Relaxed structures from a DFT study of an adlayer of CH3O on Ni(111)

They can include metastable forms and reference structures, such as a clean host or a free molecule. Learned potentials proposed many of the starting structures, and made any amorphous part.

A slab (C7H21Ni64O7, net moment 42.5 μB), relaxed in rev-vdW-DF2 with the first 32 atoms held:
99
Lattice="9.8909 0 0 -4.9455 8.5658 0 0 0 25" pbc="T T F"
Ni 0 0 6
Ni 2.473 0 6
Ni 4.946 0 6
Ni 7.418 0 6
Ni -1.236 2.141 6
Ni 1.236 2.141 6
Ni 3.709 2.141 6
Ni 6.182 2.141 6
Ni -2.473 4.283 6
Ni 0 4.283 6
Ni 2.473 4.283 6
Ni 4.946 4.283 6
Ni -3.709 6.424 6
Ni -1.236 6.424 6
Ni 1.236 6.424 6
Ni 3.709 6.424 6
Ni 0 1.428 8.019
Ni 2.473 1.428 8.019
Ni 4.946 1.428 8.019
Ni 7.418 1.428 8.019
Ni -1.236 3.569 8.019
Ni 1.236 3.569 8.019
Ni 3.709 3.569 8.019
Ni 6.182 3.569 8.019
Ni -2.473 5.71 8.019
Ni 0 5.71 8.019
Ni 2.473 5.71 8.019
Ni 4.946 5.71 8.019
Ni -3.709 7.852 8.019
Ni -1.236 7.852 8.019
Ni 1.236 7.852 8.019
Ni 3.709 7.852 8.019
Ni 1.233 0.716 10.05
Ni 3.713 0.702 10.044
Ni 6.184 0.713 10.043
Ni 8.68 0.705 10.026
Ni -0.011 2.85 10.013
Ni 2.49 2.855 10.047
Ni 4.958 2.867 10.011
Ni 1.25 4.987 10.049
Ni 3.693 4.985 10.023
Ni 6.197 5.001 10.05
Ni -2.454 7.122 10.009
Ni 2.48 7.137 10.047
Ni 4.951 7.147 10.042
Ni 0.009 7.158 10.022
Ni 7.415 2.866 10.076
Ni -1.226 4.982 10.063
Ni 2.497 0 12.003
Ni 1.246 2.126 11.997
Ni 3.706 2.137 12.006
Ni 6.202 2.191 12.034
Ni 8.629 2.157 12.036
Ni -0.03 4.254 12.029
Ni 4.977 4.298 12.004
Ni -3.667 6.408 12
Ni -1.203 6.401 12.018
Ni 1.253 6.435 12.011
Ni 3.703 6.42 12.015
Ni 2.494 8.555 12.009
Ni 0.021 8.557 12.144
Ni 9.881 0.015 12.19
Ni -2.465 4.299 12.179
Ni 2.496 4.281 12.181
O 4.93 1.528 13.42
O 1.176 3.449 13.436
O 3.896 5.074 13.446
O -3.559 7.79 13.407
O 8.513 0.746 13.474
O 0.054 6.928 13.468
O -2.49 4.823 13.975
C 4.78 1.322 14.818
C 1.378 3.16 14.814
C 4.193 5.1 14.836
C 0.175 6.509 14.822
C -3.35 7.708 14.812
C 8.396 0.518 14.871
H 2.285 2.549 14.935
H -1.394 3.308 14.908
H -0.206 5.484 14.924
H 3.819 0.828 15.021
C 7.566 3.893 15.009
H 5.274 5.257 14.969
H -2.57 6.96 15.012
H 6.731 3.168 15.065
H 1.234 6.549 15.134
H 3.217 8.022 15.058
H 1.888 0.13 15.204
H 5.59 0.68 15.194
H 0.516 2.602 15.211
H 7.593 1.142 15.289
H 4.813 2.286 15.35
H 3.908 4.143 15.3
H 3.626 5.908 15.329
H 5.614 7.393 15.313
H 9.338 0.772 15.382
H 1.491 4.093 15.389
H -0.414 7.168 15.48
H -2.284 4.429 15.984

A slab (C7H21Ni64O7, net moment 42.6 μB), relaxed in rev-vdW-DF2 with the first 32 atoms held:
99
Lattice="9.8909 0 0 -4.9455 8.5658 0 0 0 25" pbc="T T F"
Ni 0 0 6
Ni 2.473 0 6
Ni 4.946 0 6
Ni 7.418 0 6
Ni -1.236 2.141 6
Ni 1.236 2.141 6
Ni 3.709 2.141 6
Ni 6.182 2.141 6
Ni -2.473 4.283 6
Ni 0 4.283 6
Ni 2.473 4.283 6
Ni 4.946 4.283 6
Ni -3.709 6.424 6
Ni -1.236 6.424 6
Ni 1.236 6.424 6
Ni 3.709 6.424 6
Ni 0 1.428 8.019
Ni 2.473 1.428 8.019
Ni 4.946 1.428 8.019
Ni 7.418 1.428 8.019
Ni -1.236 3.569 8.019
Ni 1.236 3.569 8.019
Ni 3.709 3.569 8.019
Ni 6.182 3.569 8.019
Ni -2.473 5.71 8.019
Ni 0 5.71 8.019
Ni 2.473 5.71 8.019
Ni 4.946 5.71 8.019
Ni -3.709 7.852 8.019
Ni -1.236 7.852 8.019
Ni 1.236 7.852 8.019
Ni 3.709 7.852 8.019
Ni 3.731 0.696 10.035
Ni 6.194 0.729 10.016
Ni 8.667 0.697 10.046
Ni 2.465 2.848 10.047
Ni 4.926 2.846 10.018
Ni 0.015 2.857 10.017
Ni 7.427 2.866 10.04
Ni -1.26 4.991 10.025
Ni 1.234 4.992 9.995
Ni 3.73 5.002 10.044
Ni 6.196 5 10.045
Ni 2.494 7.13 10.046
Ni 1.238 0.698 10.052
Ni -2.456 7.148 10.061
Ni 0.019 7.133 10.051
Ni 4.93 7.147 10.074
Ni 7.404 0.014 12.022
Ni 3.698 2.12 12.045
Ni 6.166 2.146 11.989
Ni 1.231 2.192 12.048
Ni 8.624 2.16 11.98
Ni 0.008 4.286 11.995
Ni 2.463 4.255 11.985
Ni 4.912 4.255 12.006
Ni -3.663 6.444 12.011
Ni -1.211 6.438 12.046
Ni 1.234 6.399 12.007
Ni -2.386 8.542 12.067
Ni 0.06 8.536 12.073
Ni -2.448 4.307 12.182
Ni 3.725 6.395 12.194
Ni 4.941 8.552 12.173
O -0.105 1.564 13.398
O 6.082 3.524 13.419
O 2.79 1.241 13.539
O -1.079 5.091 13.476
O 2.384 5.519 13.47
O 5.118 7.028 13.498
O 6.274 0.296 13.594
H 4.382 0.866 14.832
C 3.295 1.022 14.844
C -0.131 1.696 14.808
C 6.147 3.275 14.815
H 3.447 4.38 14.844
C 2.486 4.913 14.754
H 2.518 7.692 14.835
C 1.555 8.223 14.838
H 1.673 4.181 14.89
C -1.071 5.35 14.871
C 5.243 6.923 14.904
H 6.963 2.566 15.027
H -0.043 2.759 15.083
H -1.84 6.099 15.122
H 0.761 7.494 15.065
H 8.813 1.298 15.208
H 5.2 2.839 15.166
H -0.087 5.739 15.175
H 5.16 5.87 15.215
H -3.668 7.314 15.226
H 2.822 0.13 15.293
H 0.71 1.146 15.254
H 6.335 4.212 15.363
H -1.274 4.427 15.437
H 4.453 7.502 15.409
H 3.061 1.896 15.482
H 2.421 5.677 15.55
H 6.515 0.412 15.649

A slab (C8H24Ni64O8, net moment 43.3 μB), relaxed in rev-vdW-DF2 with the first 32 atoms held:
104
Lattice="9.8909 0 0 -4.9455 8.5658 0 0 0 25" pbc="T T F"
Ni 0 0 6
Ni 2.473 0 6
Ni 4.946 0 6
Ni 7.418 0 6
Ni -1.236 2.141 6
Ni 1.236 2.141 6
Ni 3.709 2.141 6
Ni 6.182 2.141 6
Ni -2.473 4.283 6
Ni 0 4.283 6
Ni 2.473 4.283 6
Ni 4.946 4.283 6
Ni -3.709 6.424 6
Ni -1.236 6.424 6
Ni 1.236 6.424 6
Ni 3.709 6.424 6
Ni 0 1.428 8.019
Ni 2.473 1.428 8.019
Ni 4.946 1.428 8.019
Ni 7.418 1.428 8.019
Ni -1.236 3.569 8.019
Ni 1.236 3.569 8.019
Ni 3.709 3.569 8.019
Ni 6.182 3.569 8.019
Ni -2.473 5.71 8.019
Ni 0 5.71 8.019
Ni 2.473 5.71 8.019
Ni 4.946 5.71 8.019
Ni -3.709 7.852 8.019
Ni -1.236 7.852 8.019
Ni 1.236 7.852 8.019
Ni 3.709 7.852 8.019
Ni 1.262 0.715 10.023
Ni 3.74 0.706 10.03
Ni 8.652 0.704 10.014
Ni 7.443 2.842 10.017
Ni 0.019 2.856 10.041
Ni 2.47 2.875 10.04
Ni 4.948 2.852 10.005
Ni 1.25 4.992 10.026
Ni 6.187 5 10.004
Ni -2.45 7.111 10.037
Ni 2.499 7.133 10.041
Ni 6.166 0.706 10.056
Ni -1.238 5.006 10.066
Ni 3.713 5.006 10.086
Ni 0.003 7.134 10.09
Ni 4.939 7.144 10.054
Ni 0.013 0.044 11.996
Ni 3.739 2.128 11.994
Ni 8.656 2.129 12.016
Ni 6.193 2.155 11.996
Ni 7.425 4.249 12.007
Ni -0.013 4.273 12.026
Ni 4.956 4.268 11.996
Ni -3.683 6.413 11.998
Ni 1.262 6.428 11.977
Ni -2.463 8.548 11.953
Ni 2.484 8.561 12.026
Ni 1.282 2.152 12.059
Ni 4.995 0.031 12.214
Ni 2.486 4.27 12.155
Ni 3.813 6.474 12.234
Ni -1.244 6.323 12.269
O 6.135 3.554 13.43
O 2.408 5.772 13.434
O -0.207 1.343 13.489
O 2.583 2.719 13.477
O -1.449 7.902 13.454
O 6.351 0.383 13.617
O 5.248 6.828 13.615
O -0.413 5.126 13.714
H -1.265 3.387 14.486
H 3.727 8.503 14.625
C 5.981 3.026 14.742
C 9.3 0.827 14.754
C 2.226 2.467 14.828
H 5.014 2.507 14.81
C -1.04 4.423 14.77
H 4.72 5.184 14.768
C 2.309 5.611 14.844
C 5.297 6.111 14.83
C -1.831 7.835 14.823
H 6.782 2.307 14.949
H 0.679 7.464 14.885
H -2.925 7.83 14.889
C 1.137 8.46 14.915
H 1.98 1.412 14.953
H 1.346 3.064 15.105
H -1.981 4.906 15.075
H 1.254 5.481 15.11
H 6.333 5.847 15.081
H 2.88 4.736 15.168
H 0.299 0.536 15.336
H 8.748 1.588 15.332
H -1.425 6.922 15.284
H 3.505 0.136 15.37
H 5.397 0.579 15.438
H 2.714 6.494 15.353
H 3.064 2.719 15.503
H 6.017 3.823 15.499
H 2.06 8.412 15.514
H -0.37 4.406 15.657
H 4.892 6.734 15.652

A slab (C8H24Ni64O8, net moment 43.3 μB), relaxed in rev-vdW-DF2 with the first 32 atoms held:
104
Lattice="9.8909 0 0 -4.9455 8.5658 0 0 0 25" pbc="T T F"
Ni 0 0 6
Ni 2.473 0 6
Ni 4.946 0 6
Ni 7.418 0 6
Ni -1.236 2.141 6
Ni 1.236 2.141 6
Ni 3.709 2.141 6
Ni 6.182 2.141 6
Ni -2.473 4.283 6
Ni 0 4.283 6
Ni 2.473 4.283 6
Ni 4.946 4.283 6
Ni -3.709 6.424 6
Ni -1.236 6.424 6
Ni 1.236 6.424 6
Ni 3.709 6.424 6
Ni 0 1.428 8.019
Ni 2.473 1.428 8.019
Ni 4.946 1.428 8.019
Ni 7.418 1.428 8.019
Ni -1.236 3.569 8.019
Ni 1.236 3.569 8.019
Ni 3.709 3.569 8.019
Ni 6.182 3.569 8.019
Ni -2.473 5.71 8.019
Ni 0 5.71 8.019
Ni 2.473 5.71 8.019
Ni 4.946 5.71 8.019
Ni -3.709 7.852 8.019
Ni -1.236 7.852 8.019
Ni 1.236 7.852 8.019
Ni 3.709 7.852 8.019
Ni 3.732 0.703 10.046
Ni 6.165 0.709 10.047
Ni 8.673 0.697 10.027
Ni 4.935 2.845 10.006
Ni 7.441 2.839 10.002
Ni 0.031 2.856 10.044
Ni 1.237 4.997 9.997
Ni 3.725 5.005 10.039
Ni 6.185 5.004 9.997
Ni -2.45 7.123 10.045
Ni 2.494 7.132 10.035
Ni 1.247 0.712 10.088
Ni 2.458 2.852 10.051
Ni -1.241 5.011 10.055
Ni 0.006 7.142 10.089
Ni 4.934 7.154 10.068
Ni 7.425 0.01 11.986
Ni 3.716 2.13 12.023
Ni -1.242 2.155 11.963
Ni 6.179 2.166 11.981
Ni -0.019 4.277 12.019
Ni 2.473 4.293 11.982
Ni 4.94 4.257 11.986
Ni 7.406 4.261 11.977
Ni -3.675 6.399 11.986
Ni 1.257 6.414 11.984
Ni -2.45 8.548 12
Ni 1.285 2.194 12.216
Ni -1.237 6.336 12.241
Ni 3.76 6.408 12.195
Ni 4.947 8.553 12.163
Ni 5.017 0.019 12.251
O 6.041 3.531 13.44
O 2.398 5.632 13.437
O -0.205 1.496 13.454
O 5.162 6.979 13.513
O -1.337 7.898 13.49
O 6.476 0.401 13.615
O 2.664 2.524 13.61
O -0.455 5.17 13.683
H -1.658 3.641 14.414
H 5.34 2.076 14.736
C -1.27 4.623 14.702
C -0.589 1.485 14.825
C 5.705 3.112 14.757
C 2.317 5.124 14.762
H 1.163 7.315 14.814
C 1.764 8.226 14.798
H 1.998 0.995 14.856
H 8.211 1.565 14.901
C 2.469 1.986 14.898
H 1.384 4.557 14.865
H -2.131 5.274 14.923
C 5.268 6.669 14.891
C -1.234 7.761 14.903
H 2.821 7.938 14.866
H 3.171 4.464 14.955
H 5.8 5.716 15.029
H -0.636 6.878 15.148
H 4.928 3.764 15.182
H 4.193 0.08 15.335
H -0.262 0.554 15.308
H -2.231 7.647 15.347
H 3.429 1.904 15.431
H -0.133 2.331 15.354
H 6.592 3.157 15.413
H 4.274 6.59 15.353
H -4.066 7.46 15.418
H 1.822 2.653 15.491
H 2.318 5.938 15.503
H -0.672 4.519 15.633
H 6.456 0.276 15.685

A slab (C8H24Ni64O8, net moment 43.3 μB), relaxed in rev-vdW-DF2 with the first 32 atoms held:
104
Lattice="9.8909 0 0 -4.9455 8.5658 0 0 0 25" pbc="T T F"
Ni 0 0 6
Ni 2.473 0 6
Ni 4.946 0 6
Ni 7.418 0 6
Ni -1.236 2.141 6
Ni 1.236 2.141 6
Ni 3.709 2.141 6
Ni 6.182 2.141 6
Ni -2.473 4.283 6
Ni 0 4.283 6
Ni 2.473 4.283 6
Ni 4.946 4.283 6
Ni -3.709 6.424 6
Ni -1.236 6.424 6
Ni 1.236 6.424 6
Ni 3.709 6.424 6
Ni 0 1.428 8.019
Ni 2.473 1.428 8.019
Ni 4.946 1.428 8.019
Ni 7.418 1.428 8.019
Ni -1.236 3.569 8.019
Ni 1.236 3.569 8.019
Ni 3.709 3.569 8.019
Ni 6.182 3.569 8.019
Ni -2.473 5.71 8.019
Ni 0 5.71 8.019
Ni 2.473 5.71 8.019
Ni 4.946 5.71 8.019
Ni -3.709 7.852 8.019
Ni -1.236 7.852 8.019
Ni 1.236 7.852 8.019
Ni 3.709 7.852 8.019
Ni 1.261 0.718 10.049
Ni 3.738 0.704 10.041
Ni 6.164 0.707 10.049
Ni 8.657 0.704 10.008
Ni 7.44 2.844 10.003
Ni 0.03 2.857 10.045
Ni 4.937 2.852 10.004
Ni 1.243 4.997 10.008
Ni 6.185 5.005 10.008
Ni -2.451 7.117 10.048
Ni 2.498 7.132 10.041
Ni 2.461 2.862 10.053
Ni -1.24 5.008 10.06
Ni 3.724 5.011 10.059
Ni 0.006 7.137 10.094
Ni 4.939 7.148 10.062
Ni -0.002 0.03 12.016
Ni 7.43 0.006 12.003
Ni 3.728 2.129 12.01
Ni 6.183 2.166 11.971
Ni 8.643 2.154 11.974
Ni -0.013 4.283 12.021
Ni 2.486 4.295 12.026
Ni 4.946 4.263 12.002
Ni 7.408 4.257 11.992
Ni -3.687 6.414 12.017
Ni 1.271 6.414 11.988
Ni -2.461 8.55 11.98
Ni 5.011 0.022 12.242
Ni 1.286 2.184 12.187
Ni -1.246 6.327 12.248
Ni 3.804 6.461 12.256
O -0.173 1.431 13.42
O 6.074 3.497 13.446
O 2.423 5.672 13.448
O -1.383 7.896 13.462
O 6.431 0.334 13.617
O 2.659 2.588 13.569
O 5.238 6.913 13.62
O -0.464 5.137 13.699
H -1.461 3.455 14.413
H 5.103 2.152 14.686
C 5.862 2.943 14.741
C -1.193 4.474 14.716
C -0.528 1.2 14.78
C 2.319 5.205 14.791
H 4.771 5.256 14.775
H 0.926 7.258 14.771
C 1.536 8.167 14.825
H 1.982 1.109 14.86
H 8.273 1.146 14.858
C 2.397 2.12 14.877
H 1.303 4.827 14.946
C 5.223 6.247 14.867
C -1.504 7.771 14.875
H 3.043 4.403 14.956
H -2.125 5.006 14.961
H 2.572 7.872 15.045
H -0.087 0.253 15.121
H 6.793 2.497 15.121
H -1.015 6.849 15.213
H -2.566 7.745 15.151
H 6.244 6.119 15.258
H 3.919 0.058 15.373
H -0.168 2.017 15.42
H 1.673 2.783 15.375
H 3.321 2.121 15.482
H 5.537 3.72 15.451
H 2.521 6.011 15.509
H -0.575 4.42 15.638
H 4.644 6.833 15.606
H 6.117 0.233 15.659

A slab (C8H24Ni64O8, net moment 43.3 μB), relaxed in rev-vdW-DF2 with the first 32 atoms held:
104
Lattice="9.8909 0 0 -4.9455 8.5658 0 0 0 25" pbc="T T F"
Ni 0 0 6
Ni 2.473 0 6
Ni 4.946 0 6
Ni 7.418 0 6
Ni -1.236 2.141 6
Ni 1.236 2.141 6
Ni 3.709 2.141 6
Ni 6.182 2.141 6
Ni -2.473 4.283 6
Ni 0 4.283 6
Ni 2.473 4.283 6
Ni 4.946 4.283 6
Ni -3.709 6.424 6
Ni -1.236 6.424 6
Ni 1.236 6.424 6
Ni 3.709 6.424 6
Ni 0 1.428 8.019
Ni 2.473 1.428 8.019
Ni 4.946 1.428 8.019
Ni 7.418 1.428 8.019
Ni -1.236 3.569 8.019
Ni 1.236 3.569 8.019
Ni 3.709 3.569 8.019
Ni 6.182 3.569 8.019
Ni -2.473 5.71 8.019
Ni 0 5.71 8.019
Ni 2.473 5.71 8.019
Ni 4.946 5.71 8.019
Ni -3.709 7.852 8.019
Ni -1.236 7.852 8.019
Ni 1.236 7.852 8.019
Ni 3.709 7.852 8.019
Ni 3.732 0.702 10.046
Ni 6.165 0.708 10.047
Ni 8.673 0.696 10.027
Ni 4.935 2.844 10.005
Ni 7.441 2.838 10.002
Ni 0.031 2.855 10.044
Ni 1.237 4.996 9.997
Ni 3.726 5.005 10.038
Ni 6.185 5.003 9.998
Ni -2.45 7.122 10.045
Ni 2.494 7.131 10.035
Ni 1.247 0.711 10.088
Ni 2.459 2.851 10.05
Ni -1.241 5.01 10.055
Ni 0.005 7.141 10.09
Ni 4.934 7.153 10.068
Ni 7.425 0.009 11.986
Ni 3.717 2.128 12.022
Ni -1.242 2.154 11.963
Ni 6.179 2.165 11.98
Ni -0.019 4.275 12.018
Ni 2.474 4.292 11.981
Ni 4.94 4.255 11.986
Ni 7.407 4.259 11.977
Ni -3.676 6.398 11.987
Ni 1.258 6.411 11.984
Ni -2.449 8.546 12
Ni 1.286 2.192 12.216
Ni -1.237 6.333 12.241
Ni 3.76 6.407 12.196
Ni 4.948 8.552 12.16
Ni 5.018 0.017 12.252
O 6.04 3.528 13.44
O 2.397 5.628 13.438
O -0.203 1.493 13.454
O 5.162 6.974 13.515
O -1.336 7.894 13.491
O 6.477 0.395 13.616
O 2.666 2.519 13.61
O -0.457 5.164 13.682
H -1.651 3.626 14.41
H 5.349 2.066 14.734
C -1.268 4.61 14.701
C -0.585 1.471 14.825
C 5.705 3.104 14.757
C 2.312 5.115 14.76
H 1.156 7.307 14.81
C 1.76 8.217 14.799
H 2.001 0.987 14.853
H 8.215 1.55 14.903
C 2.474 1.977 14.896
H 1.382 4.541 14.857
H -2.132 5.255 14.925
C 5.263 6.652 14.891
C -1.241 7.749 14.903
H 2.816 7.927 14.871
H 3.168 4.46 14.957
H 5.794 5.698 15.022
H -0.644 6.864 15.146
H 4.923 3.75 15.181
H 4.185 0.065 15.343
H -0.256 0.537 15.3
H 4.268 6.569 15.349
H -2.239 7.634 15.341
H 3.435 1.892 15.426
H -0.128 2.314 15.359
H 6.591 3.154 15.414
H -4.072 7.438 15.427
H 1.83 2.643 15.494
H 2.302 5.926 15.504
H -0.669 4.506 15.63
H 6.449 0.267 15.686

A slab (C9H27Ni64O9, net moment 43.8 μB), relaxed in rev-vdW-DF2 with the first 32 atoms held:
109
Lattice="9.8909 0 0 -4.9455 8.5658 0 0 0 25" pbc="T T F"
Ni 0 0 6
Ni 2.473 0 6
Ni 4.946 0 6
Ni 7.418 0 6
Ni -1.236 2.141 6
Ni 1.236 2.141 6
Ni 3.709 2.141 6
Ni 6.182 2.141 6
Ni -2.473 4.283 6
Ni 0 4.283 6
Ni 2.473 4.283 6
Ni 4.946 4.283 6
Ni -3.709 6.424 6
Ni -1.236 6.424 6
Ni 1.236 6.424 6
Ni 3.709 6.424 6
Ni 0 1.428 8.019
Ni 2.473 1.428 8.019
Ni 4.946 1.428 8.019
Ni 7.418 1.428 8.019
Ni -1.236 3.569 8.019
Ni 1.236 3.569 8.019
Ni 3.709 3.569 8.019
Ni 6.182 3.569 8.019
Ni -2.473 5.71 8.019
Ni 0 5.71 8.019
Ni 2.473 5.71 8.019
Ni 4.946 5.71 8.019
Ni -3.709 7.852 8.019
Ni -1.236 7.852 8.019
Ni 1.236 7.852 8.019
Ni 3.709 7.852 8.019
Ni 1.215 0.708 9.996
Ni 3.715 0.721 10.017
Ni 2.472 2.839 10.018
Ni 7.406 2.835 10.017
Ni 4.951 2.855 10.037
Ni -1.221 4.974 10.024
Ni 3.719 4.994 10.031
Ni -2.471 7.139 10.039
Ni 0.01 7.128 10.035
Ni 4.968 7.119 10.037
Ni 6.205 0.714 10.066
Ni 8.645 0.686 10.054
Ni -0.01 2.858 10.061
Ni 1.22 4.993 10.067
Ni 6.175 5.002 10.053
Ni 2.474 7.145 10.076
Ni -2.397 4.26 11.943
Ni 2.463 0.042 11.991
Ni 1.205 2.123 11.999
Ni 8.66 2.105 12.008
Ni 2.435 4.284 11.96
Ni -1.204 6.4 11.98
Ni 3.727 6.401 12.011
Ni -0.012 8.485 11.984
Ni 4.941 8.539 12.013
Ni 3.668 2.124 12.054
Ni 6.168 2.115 12.111
Ni 4.944 4.337 12.121
Ni 1.219 6.389 12.091
Ni 0.011 4.269 12.21
Ni -3.62 6.467 12.205
Ni 2.489 8.501 12.337
O 4.879 1.203 13.394
O 6.338 3.73 13.366
O 3.527 3.757 13.428
O 1.524 1.005 13.533
O 4.911 7.081 13.472
O 7.924 1.373 13.617
O -2.159 6.26 13.607
O 1.983 7.114 13.708
O 0.13 3.93 14.038
H -0.652 7.289 14.538
H -2.201 8.134 14.508
C -1.735 7.154 14.618
C 3.198 4.348 14.68
H 2.114 4.452 14.74
H 3.664 5.33 14.745
C 5.09 1.288 14.795
C 8.664 1.373 14.827
C 1.85 1.596 14.788
H 2.913 1.824 14.84
C 6.55 3.914 14.757
H 9.385 0.558 14.85
H -0.685 2.321 14.892
H 1.28 2.522 14.895
H -2.753 4.824 14.893
C 5.153 7.007 14.876
H 6.151 1.15 15.008
H 5.613 6.051 15.137
C 1.841 7.236 15.108
H 4.778 2.272 15.154
H 7.098 3.061 15.163
H 0.046 5.636 15.235
H -4.059 7.808 15.179
H 4.505 0.527 15.327
H 5.593 4.009 15.285
C -0.091 4.555 15.27
H 4.215 7.116 15.432
H 0.816 7.471 15.422
H 3.545 3.72 15.52
H 2.485 8.037 15.487
H 1.594 0.914 15.621
H 2.126 6.302 15.615
H -1.976 6.741 15.618
H 7.986 1.282 15.698
H -1.098 4.357 15.675
H 0.622 4.158 16.029

A slab (C9H27Ni64O9, net moment 43.9 μB), relaxed in rev-vdW-DF2 with the first 32 atoms held:
109
Lattice="9.8909 0 0 -4.9455 8.5658 0 0 0 25" pbc="T T F"
Ni 0 0 6
Ni 2.473 0 6
Ni 4.946 0 6
Ni 7.418 0 6
Ni -1.236 2.141 6
Ni 1.236 2.141 6
Ni 3.709 2.141 6
Ni 6.182 2.141 6
Ni -2.473 4.283 6
Ni 0 4.283 6
Ni 2.473 4.283 6
Ni 4.946 4.283 6
Ni -3.709 6.424 6
Ni -1.236 6.424 6
Ni 1.236 6.424 6
Ni 3.709 6.424 6
Ni 0 1.428 8.019
Ni 2.473 1.428 8.019
Ni 4.946 1.428 8.019
Ni 7.418 1.428 8.019
Ni -1.236 3.569 8.019
Ni 1.236 3.569 8.019
Ni 3.709 3.569 8.019
Ni 6.182 3.569 8.019
Ni -2.473 5.71 8.019
Ni 0 5.71 8.019
Ni 2.473 5.71 8.019
Ni 4.946 5.71 8.019
Ni -3.709 7.852 8.019
Ni -1.236 7.852 8.019
Ni 1.236 7.852 8.019
Ni 3.709 7.852 8.019
Ni 1.241 0.724 10.044
Ni 3.709 0.712 10.028
Ni 8.655 0.702 9.987
Ni 0.018 2.839 10.034
Ni 4.961 2.846 10.018
Ni 7.417 2.826 10.038
Ni 2.463 2.859 10.035
Ni -1.224 4.986 10.015
Ni 6.19 4.981 10.005
Ni -2.464 7.136 10.034
Ni 4.93 7.124 10.037
Ni 6.193 0.718 10.052
Ni 1.255 5.013 10.054
Ni 3.701 5.003 10.058
Ni 0.026 7.141 10.068
Ni 2.471 7.109 10.137
Ni 4.956 0.026 12.025
Ni 7.438 0.034 12.016
Ni -1.2 2.123 12.005
Ni 3.702 2.128 11.969
Ni -2.443 4.273 11.971
Ni -0.01 4.26 11.961
Ni 5.008 4.27 11.981
Ni -3.676 6.412 11.967
Ni -1.264 6.428 12
Ni -2.457 8.536 12.033
Ni 4.941 8.546 11.974
Ni 2.463 4.343 12.081
Ni 1.258 2.081 12.242
Ni 6.209 2.144 12.241
Ni 3.729 6.449 12.291
Ni 1.183 6.481 12.336
O 3.793 3.554 13.325
O 8.739 0.733 13.413
O 0.996 3.616 13.489
O 1.758 0.706 13.639
O 5.207 1.103 13.612
O 7.346 3.261 13.583
O 5.271 5.992 13.563
O -0.353 6.128 13.626
O 2.472 6.838 13.763
H -1.018 7.849 14.556
H -0.527 3.046 14.749
C 3.892 3.584 14.738
H -3.05 6.739 14.669
C 5.753 6.666 14.715
H 6.538 0.027 14.775
C 8.856 0.791 14.826
H 3.402 1.172 14.811
C 0.383 3.64 14.771
C 7.16 3.942 14.81
H -2.085 4.822 14.838
C -0.631 6.861 14.8
H 5.349 7.673 14.774
C 2.349 0.903 14.906
C 5.833 0.856 14.859
H 6.126 4.258 14.934
H 4.307 4.543 15.048
H 0.121 4.665 15.037
H 0.006 0.969 15.107
H 4.544 2.779 15.086
H 1.995 5.347 15.148
C 2.506 6.311 15.074
H 8.243 1.604 15.224
H 6.361 1.754 15.188
H 2.902 3.466 15.187
H 3.57 8.418 15.274
H 3.54 6.191 15.412
H -1.374 6.33 15.422
H 0.267 6.965 15.415
H 1.831 1.7 15.455
H 1.058 3.243 15.545
H -2.688 8.555 15.518
H 5.08 0.616 15.631
H 5.486 6.109 15.636
H 7.435 3.297 15.669
H 2.028 7.012 15.784

A slab (C9H27Ni64O9, net moment 43.7 μB), relaxed in rev-vdW-DF2 with the first 32 atoms held:
109
Lattice="9.8909 0 0 -4.9455 8.5658 0 0 0 25" pbc="T T F"
Ni 0 0 6
Ni 2.473 0 6
Ni 4.946 0 6
Ni 7.418 0 6
Ni -1.236 2.141 6
Ni 1.236 2.141 6
Ni 3.709 2.141 6
Ni 6.182 2.141 6
Ni -2.473 4.283 6
Ni 0 4.283 6
Ni 2.473 4.283 6
Ni 4.946 4.283 6
Ni -3.709 6.424 6
Ni -1.236 6.424 6
Ni 1.236 6.424 6
Ni 3.709 6.424 6
Ni 0 1.428 8.019
Ni 2.473 1.428 8.019
Ni 4.946 1.428 8.019
Ni 7.418 1.428 8.019
Ni -1.236 3.569 8.019
Ni 1.236 3.569 8.019
Ni 3.709 3.569 8.019
Ni 6.182 3.569 8.019
Ni -2.473 5.71 8.019
Ni 0 5.71 8.019
Ni 2.473 5.71 8.019
Ni 4.946 5.71 8.019
Ni -3.709 7.852 8.019
Ni -1.236 7.852 8.019
Ni 1.236 7.852 8.019
Ni 3.709 7.852 8.019
Ni 1.219 0.72 9.992
Ni 3.719 0.732 10.043
Ni 8.644 0.693 10.047
Ni 2.471 2.848 10.028
Ni 7.409 2.838 10.018
Ni 4.949 2.863 10.042
Ni -1.218 4.977 10.027
Ni 3.722 4.993 10.039
Ni -2.478 7.144 10.044
Ni -0.006 7.141 10.015
Ni 4.972 7.124 10.034
Ni 6.195 0.718 10.057
Ni -0.007 2.873 10.079
Ni 1.218 4.987 10.055
Ni 6.177 5.006 10.059
Ni 2.483 7.143 10.054
Ni -2.386 4.26 11.946
Ni 2.457 0.047 11.994
Ni -1.211 2.122 12.017
Ni 1.204 2.134 12.016
Ni 2.415 4.311 11.98
Ni -1.219 6.388 11.971
Ni 1.229 6.368 11.995
Ni 3.726 6.41 12.013
Ni -0.041 8.488 12.003
Ni 4.952 8.543 11.99
Ni 6.178 2.131 12.098
Ni 3.645 2.173 12.097
Ni 4.964 4.35 12.138
Ni -3.644 6.484 12.229
Ni 2.512 8.524 12.223
Ni 0.005 4.262 12.377
O 4.875 1.277 13.372
O 6.38 3.717 13.384
O 3.528 3.782 13.425
O 1.513 0.955 13.523
O 1.372 7.486 13.515
O 7.979 1.295 13.588
O -2.141 6.266 13.613
O 4.846 6.98 13.553
O 0.243 4.019 14.234
H -1.942 8.164 14.433
C -1.655 7.128 14.625
H 9.459 0.349 14.685
H -0.564 7.073 14.653
C 8.692 1.11 14.799
C 5.166 1.221 14.761
C 1.845 1.494 14.801
C 6.715 3.816 14.761
C 3.293 4.192 14.767
C 1.771 7.018 14.794
H 6.236 1.06 14.89
H 2.914 1.7 14.864
H 1.288 2.426 14.936
H 2.214 4.199 14.937
H -2.53 4.686 14.899
H 3.701 5.191 14.916
H 1.441 5.986 14.925
C 5.254 6.856 14.916
H 2.856 7.068 14.879
H -0.71 2.05 15.066
H 7.247 2.914 15.069
H 5.733 5.892 15.094
H 4.614 0.409 15.246
H 4.889 2.163 15.241
H -3.925 7.649 15.152
H 5.808 3.922 15.373
H 3.766 3.504 15.483
C -0.128 4.363 15.538
H 1.576 0.787 15.607
H 8.002 0.809 15.611
H -0.61 5.343 15.63
H -2.054 6.822 15.612
H 4.402 6.962 15.607
H 1.329 7.642 15.59
H -0.815 3.626 15.999
H 0.767 4.387 16.202
